Relaxed point defects in ZnSnO3 (R-3)

Each is one defect in a periodic cell, named by the atoms that it adds and removes. Nearby atoms may have rearranged, and its site needn't be the most stable one. Unless it was free, the lattice is the bulk crystal's, which may come from another functional.

One Zn vacancy (O48Sn16Zn15, charge -1, atomic moments summing to 0.9 μB), loosely relaxed in r2SCAN:
79
Lattice="-5.2997 -9.1794 0 -10.5995 0 0 -5.2997 -3.0598 -9.3738" pbc="T T T"
Zn -15.901 -9.182 -8.935
Zn -10.588 -9.204 -8.94
Zn -13.275 -4.587 -8.936
Zn -7.933 -4.566 -8.939
O -14.865 -10.752 -8.19
O -9.566 -10.758 -8.165
O -17.775 -9.288 -8.188
O -12.497 -9.292 -8.231
O -15.057 -7.498 -8.189
O -9.782 -7.487 -8.171
O -6.903 -6.177 -8.232
O -12.192 -6.147 -8.172
O -15.129 -4.695 -8.167
O -9.822 -4.725 -8.171
O -12.399 -2.889 -8.228
O -7.101 -2.906 -8.165
Sn -13.235 -7.654 -7.273
Sn -7.957 -7.636 -7.275
Sn -10.611 -3.074 -7.274
Sn -5.299 -3.063 -7.124
Sn -18.539 -10.696 -6.824
Sn -13.267 -10.71 -6.825
Sn -15.892 -6.134 -6.825
Sn -10.597 -6.122 -6.764
O -11.471 -10.79 -5.954
O -6.118 -4.543 -5.951
O -16.723 -10.864 -5.904
O -14.032 -9.056 -5.907
O -8.717 -9.044 -5.894
O -16.945 -7.625 -5.906
O -11.633 -7.646 -5.88
O -14.072 -6.294 -5.892
O -8.762 -6.253 -5.88
O -11.41 -4.468 -5.881
O -14.209 -3.028 -5.948
O -9.016 -3.028 -5.89
Zn -10.578 -9.28 -5.07
Zn -15.898 -9.179 -5.125
Zn -13.346 -4.56 -5.069
Zn -7.873 -4.525 -5.071
Zn -13.244 -7.649 -4.255
Zn -7.954 -7.646 -4.256
Zn -10.599 -3.066 -4.257
O -12.203 -9.194 -3.474
O -6.895 -9.208 -3.5
O -15.124 -7.783 -3.501
O -9.81 -7.752 -3.473
O -12.404 -5.987 -3.474
O -7.135 -5.972 -3.476
O -4.151 -4.704 -3.493
O -9.575 -4.624 -3.476
O -12.455 -3.193 -3.474
O -7.302 -3.224 -3.492
O -9.779 -1.367 -3.499
O -4.446 -1.239 -3.492
Sn -10.6 -6.121 -2.572
Sn -5.294 -6.104 -2.613
Sn -7.941 -1.538 -2.607
Sn -2.664 -1.535 -2.613
Sn -15.898 -9.178 -2.107
Sn -10.591 -9.177 -2.079
Sn -13.25 -4.604 -2.085
Sn -7.953 -4.585 -2.082
O -14.077 -9.35 -1.212
O -8.762 -9.34 -1.16
O -11.37 -7.524 -1.183
O -6.07 -7.518 -1.216
O -14.303 -6.103 -1.161
O -9.003 -6.084 -1.184
O -11.427 -4.754 -1.186
O -6.115 -4.745 -1.205
O -8.73 -2.926 -1.16
O -3.43 -2.929 -1.202
O -11.656 -1.499 -1.215
O -6.351 -1.508 -1.2
Zn -13.259 -7.672 -0.445
Zn -7.93 -7.645 -0.447
Zn -5.298 -3.059 -0.441
Zn -10.609 -3.045 -0.443

One interstitial O atom (O49Sn16Zn16, charge -1, atomic moments summing to 0.9 μB), loosely relaxed in r2SCAN:
81
Lattice="-5.2997 -9.1794 0 -10.5995 0 0 -5.2997 -3.0598 -9.3738" pbc="T T T"
Zn -10.602 -9.164 -9.003
Zn -15.886 -9.149 -8.895
Zn -13.246 -4.601 -8.909
Zn -7.853 -4.611 -8.723
O -12.441 -11.895 -8.362
O -6.868 -6.327 -8.292
O -9.556 -10.736 -8.188
O -17.782 -9.352 -8.166
O -12.462 -9.251 -8.16
O -9.774 -7.491 -8.161
O -12.166 -6.143 -8.169
O -14.908 -10.725 -8.136
O -15.062 -7.464 -8.13
O -15.111 -4.715 -8.132
O -9.786 -4.704 -8.122
O -12.425 -2.927 -8.149
Sn -7.953 -7.688 -7.269
Sn -13.244 -7.627 -7.251
Sn -5.356 -3.032 -7.346
Sn -10.611 -3.061 -7.227
Sn -18.574 -10.742 -6.778
Sn -13.272 -10.695 -6.823
Sn -10.583 -6.123 -6.758
Sn -15.932 -6.081 -6.716
O -6.735 -4.421 -6.653
O -11.452 -10.912 -5.892
O -14.019 -9.056 -5.873
O -8.743 -9.086 -5.876
O -16.965 -7.656 -5.885
O -11.632 -7.625 -5.859
O -14.025 -6.288 -5.881
O -8.772 -6.321 -5.854
O -14.357 -3.055 -5.899
O -16.771 -10.883 -5.842
O -11.383 -4.475 -5.85
O -9.032 -2.976 -5.844
Zn -15.893 -9.192 -5.127
Zn -10.618 -9.21 -5.131
Zn -13.27 -4.593 -5.053
Zn -7.942 -4.588 -5.056
O -5.579 -4.957 -4.992
Zn -7.959 -7.686 -4.248
Zn -13.224 -7.632 -4.249
Zn -5.262 -3.057 -4.225
Zn -10.593 -3.046 -4.211
O -12.195 -9.234 -3.5
O -6.891 -9.218 -3.463
O -9.836 -7.788 -3.493
O -15.111 -7.741 -3.512
O -9.548 -4.616 -3.455
O -7.188 -3.204 -3.472
O -4.446 -1.387 -3.47
O -9.763 -1.342 -3.475
O -12.402 -5.955 -3.448
O -12.421 -3.169 -3.404
O -7.237 -6.049 -3.335
O -4.106 -4.528 -3.322
Sn -5.297 -6.052 -2.681
Sn -10.582 -6.139 -2.57
Sn -7.95 -1.537 -2.573
Sn -2.628 -1.527 -2.504
Sn -10.597 -9.19 -2.105
Sn -15.879 -9.132 -2.097
Sn -13.187 -4.587 -1.979
Sn -7.959 -4.593 -2.042
O -14.06 -9.332 -1.192
O -8.791 -9.313 -1.211
O -11.377 -7.545 -1.202
O -6.028 -7.464 -1.224
O -14.293 -6.091 -1.169
O -11.36 -4.778 -1.155
O -6.103 -4.713 -1.214
O -8.722 -2.924 -1.16
O -11.6 -1.453 -1.15
O -6.342 -1.505 -1.192
O -9.014 -6.088 -1.13
O -3.372 -2.908 -1.104
Zn -7.912 -7.646 -0.505
Zn -13.24 -7.639 -0.431
Zn -10.593 -3.05 -0.379
Zn -5.262 -3.042 -0.411

O in place of one Sn atom (O49Sn15Zn16, charge +3, atomic moments summing to 4.4 μB), loosely relaxed in r2SCAN:
80
Lattice="-5.2997 -9.1794 0 -10.5995 0 0 -5.2997 -3.0598 -9.3738" pbc="T T T"
Zn -10.693 -9.091 -9.035
Zn -13.072 -4.552 -9.027
Zn -15.93 -9.151 -8.939
Zn -7.982 -4.668 -8.943
O -7.502 -2.825 -8.322
O -9.651 -11.112 -8.18
O -17.851 -9.397 -8.179
O -9.774 -7.524 -8.177
O -15.127 -7.343 -8.188
O -12.211 -6.15 -8.191
O -9.848 -4.73 -8.178
O -5.083 -3.097 -8.173
O -14.825 -10.705 -8.146
O -12.465 -9.292 -8.137
O -6.876 -6.119 -8.142
O -12.388 -2.892 -8.138
O -14.949 -4.251 -8.011
Sn -7.955 -7.694 -7.276
Sn -13.303 -7.611 -7.289
Sn -10.544 -3.054 -7.253
Sn -10.61 -6.136 -6.804
Sn -18.548 -10.826 -6.702
Sn -13.142 -10.693 -6.705
Sn -15.988 -6.024 -6.697
O -8.773 -9.143 -5.952
O -14.031 -9.023 -5.89
O -16.975 -7.628 -5.879
O -11.698 -7.598 -5.874
O -8.787 -6.318 -5.885
O -14.127 -6.197 -5.937
O -11.34 -4.469 -5.863
O -8.951 -3.015 -5.861
O -16.699 -10.887 -5.85
O -11.395 -10.771 -5.699
O -6.183 -4.44 -5.729
O -14.181 -3.081 -5.608
Zn -15.899 -9.178 -5.11
Zn -10.583 -9.087 -5.086
Zn -13.165 -4.666 -5.03
Zn -8.026 -4.632 -5.043
Zn -5.297 -3.064 -4.479
Zn -13.267 -7.672 -4.262
Zn -10.586 -3.026 -4.252
Zn -7.916 -7.665 -4.238
O -9.829 -7.801 -3.553
O -12.192 -9.21 -3.505
O -6.884 -9.229 -3.487
O -15.129 -7.773 -3.5
O -12.446 -5.968 -3.499
O -7.154 -5.967 -3.468
O -9.542 -4.608 -3.49
O -4.254 -4.614 -3.458
O -7.16 -3.196 -3.471
O -9.768 -1.353 -3.484
O -4.459 -1.429 -3.476
O -12.418 -3.221 -3.424
Sn -10.595 -6.137 -2.624
Sn -5.31 -6.121 -2.607
Sn -2.623 -1.55 -2.581
Sn -7.952 -1.536 -2.607
Sn -15.888 -9.17 -2.078
Sn -10.59 -9.204 -2.128
Sn -13.283 -4.623 -2.056
Sn -7.945 -4.571 -2.064
O -8.775 -9.331 -1.257
O -14.039 -9.321 -1.2
O -11.329 -7.541 -1.23
O -6.081 -7.508 -1.187
O -9.012 -6.077 -1.193
O -11.45 -4.828 -1.173
O -6.123 -4.749 -1.186
O -8.738 -2.905 -1.166
O -3.389 -2.936 -1.161
O -6.347 -1.501 -1.205
O -14.33 -6.126 -1.144
O -11.622 -1.501 -1.147
Zn -13.161 -7.644 -0.49
Zn -7.991 -7.628 -0.457
Zn -10.637 -3.14 -0.506
Zn -5.279 -3.055 -0.469

Sn in place of one O atom (O47Sn17Zn16, charge -2), loosely relaxed in r2SCAN:
80
Lattice="-5.2997 -9.1794 0 -10.5995 0 0 -5.2997 -3.0598 -9.3738" pbc="T T T"
Zn -15.863 -9.187 -8.931
Zn -10.583 -9.158 -8.939
Zn -7.884 -4.551 -8.925
Zn -13.243 -4.547 -8.837
O -9.503 -10.641 -8.294
O -9.705 -7.473 -8.271
O -6.878 -6.175 -8.26
O -15.139 -4.82 -8.29
O -9.774 -4.695 -8.265
O -12.296 -2.881 -8.274
O -14.773 -10.733 -8.209
O -17.708 -9.271 -8.153
O -12.448 -9.299 -8.193
O -15.057 -7.529 -8.188
O -12.205 -6.137 -8.152
O -7.055 -2.857 -8.186
Sn -13.243 -7.688 -7.294
Sn -7.898 -7.614 -7.298
Sn -10.529 -3.054 -7.302
Sn -5.224 -3.029 -7.304
Sn -10.491 -6.144 -6.927
Sn -13.211 -10.714 -6.778
Sn -18.47 -10.601 -6.772
Sn -15.888 -6.107 -6.818
O -6.236 -4.567 -5.988
O -16.497 -10.831 -5.917
O -13.969 -9.086 -5.862
O -8.738 -8.879 -5.892
O -16.918 -7.617 -5.901
O -11.626 -7.515 -5.903
O -8.735 -6.268 -5.935
O -11.055 -4.522 -5.888
O -8.921 -3.04 -5.91
O -11.454 -10.708 -5.84
O -14.145 -6.536 -5.849
Zn -12.731 -5.291 -5.255
Sn -14.068 -3.327 -5.271
Zn -15.859 -9.134 -5.136
Zn -10.582 -9.073 -5.097
Zn -7.982 -4.619 -5.132
Zn -7.98 -7.638 -4.282
Zn -10.581 -2.989 -4.29
Zn -13.36 -7.784 -4.201
Zn -5.563 -2.802 -4.172
O -6.941 -9.196 -3.489
O -15.198 -7.786 -3.467
O -9.866 -7.711 -3.47
O -7.175 -5.96 -3.452
O -9.571 -4.592 -3.485
O -9.787 -1.336 -3.457
O -12.256 -9.179 -3.395
O -12.456 -6.041 -3.447
O -7.281 -3.139 -3.449
O -4.554 -1.195 -3.377
O -4.381 -4.598 -3.269
O -12.346 -3.126 -3.305
Sn -10.616 -6.075 -2.564
Sn -2.708 -1.485 -2.563
Sn -5.355 -6.132 -2.525
Sn -8.005 -1.496 -2.493
Sn -15.954 -9.177 -2.086
Sn -13.294 -4.576 -2.092
Sn -7.988 -4.578 -2.085
Sn -10.64 -9.102 -2.001
O -14.141 -9.322 -1.153
O -6.119 -7.52 -1.188
O -14.296 -6.097 -1.17
O -9.027 -6.072 -1.177
O -11.46 -4.747 -1.189
O -8.757 -2.941 -1.183
O -3.446 -2.895 -1.191
O -6.386 -1.483 -1.159
O -8.79 -9.282 -1.149
O -11.402 -7.454 -1.146
O -6.206 -4.746 -1.121
O -11.704 -1.441 -1.146
Zn -10.633 -3.047 -0.451
Zn -5.311 -3.045 -0.535
Zn -13.289 -7.639 -0.382
Zn -7.961 -7.625 -0.406

Sn in place of one O atom (O47Sn17Zn16, charge +1, atomic moments summing to 0.8 μB), loosely relaxed in r2SCAN:
80
Lattice="-5.2997 -9.1794 0 -10.5995 0 0 -5.2997 -3.0598 -9.3738" pbc="T T T"
Zn -10.58 -9.142 -8.981
Zn -15.873 -9.172 -8.86
Zn -13.201 -4.581 -8.903
Zn -7.902 -4.548 -8.942
O -9.647 -7.475 -8.306
O -9.792 -4.631 -8.317
O -14.779 -10.707 -8.179
O -9.517 -10.663 -8.233
O -15.055 -7.469 -8.203
O -12.166 -6.164 -8.214
O -6.828 -6.093 -8.199
O -7.087 -2.866 -8.179
O -17.736 -9.297 -8.139
O -12.404 -9.309 -8.141
O -15.049 -4.697 -8.125
O -12.403 -2.909 -8.142
Sn -13.232 -7.68 -7.328
Sn -7.859 -7.597 -7.303
Sn -10.556 -3.021 -7.312
Sn -5.271 -2.986 -7.325
Sn -10.432 -6.105 -7.021
Sn -13.209 -10.717 -6.756
Sn -15.86 -6.085 -6.777
Sn -18.539 -10.597 -6.705
O -8.7 -6.221 -5.975
O -16.578 -10.853 -5.89
O -13.966 -9.086 -5.858
O -8.739 -8.864 -5.882
O -16.905 -7.589 -5.897
O -11.579 -7.446 -5.918
O -11.087 -4.518 -5.927
O -8.941 -3.036 -5.893
O -11.377 -10.813 -5.832
O -14.117 -6.545 -5.849
O -6.033 -4.424 -5.841
Sn -13.757 -3.663 -5.247
Zn -15.913 -9.154 -5.143
Zn -10.593 -9.052 -5.123
Zn -12.43 -5.722 -5.148
Zn -7.945 -4.599 -5.141
Zn -7.999 -7.611 -4.265
Zn -10.52 -2.999 -4.288
Zn -13.471 -7.912 -4.17
Zn -5.611 -2.886 -4.189
O -12.227 -9.239 -3.483
O -6.949 -9.176 -3.499
O -15.256 -7.713 -3.483
O -9.888 -7.742 -3.467
O -7.208 -5.896 -3.504
O -12.516 -3.115 -3.472
O -7.362 -3.145 -3.472
O -4.495 -1.359 -3.496
O -9.818 -1.291 -3.473
O -9.675 -4.609 -3.417
O -4.387 -4.428 -3.385
O -12.507 -6.101 -3.293
Sn -5.392 -6.049 -2.584
Sn -10.634 -6.128 -2.461
Sn -8.043 -1.487 -2.513
Sn -2.68 -1.451 -2.538
Sn -10.645 -9.16 -2.088
Sn -15.967 -9.115 -2.081
Sn -13.309 -4.555 -2.053
Sn -8.049 -4.557 -2.078
O -14.134 -9.266 -1.198
O -8.819 -9.28 -1.207
O -6.145 -7.463 -1.205
O -14.376 -6.056 -1.216
O -11.505 -4.732 -1.152
O -6.215 -4.707 -1.195
O -8.782 -2.896 -1.151
O -3.426 -2.874 -1.182
O -6.396 -1.485 -1.207
O -11.675 -1.448 -1.166
O -11.395 -7.542 -1.112
O -9.031 -6.062 -1.133
Zn -5.321 -3.035 -0.57
Zn -13.283 -7.624 -0.371
Zn -7.973 -7.627 -0.402
Zn -10.645 -3.054 -0.423
